Relaxed point defects in LuIrSi3 (I4mm)

Each is one defect in a periodic cell, named by the atoms that it adds and removes. Nearby atoms may have rearranged, and its site needn't be the most stable one. Unless it was free, the lattice is the bulk crystal's, which may come from another functional.

One interstitial H atom (HIr2Lu2Si6), relaxed in r2SCAN with the lattice free:
11
Lattice="-4.2789 -4.1277 0.0802 -8.752 -8.2529 9.8579 10.9938 14.4379 -14.7457" pbc="T T T"
Ir 6.746 10.232 -11.282
Lu 4.629 8.085 -9.761
Si 4.025 6.096 -7.346
Ir 0.245 4.022 -6.339
Lu -1.969 2.058 -4.699
Si 0.337 4.023 -4.042
Si -1.948 -0.089 -2.541
Si 0.11 2.099 -2.525
H -3.808 -2.158 1.096
Si -6.403 -4.374 2.449
Si -8.751 -8.319 5.842
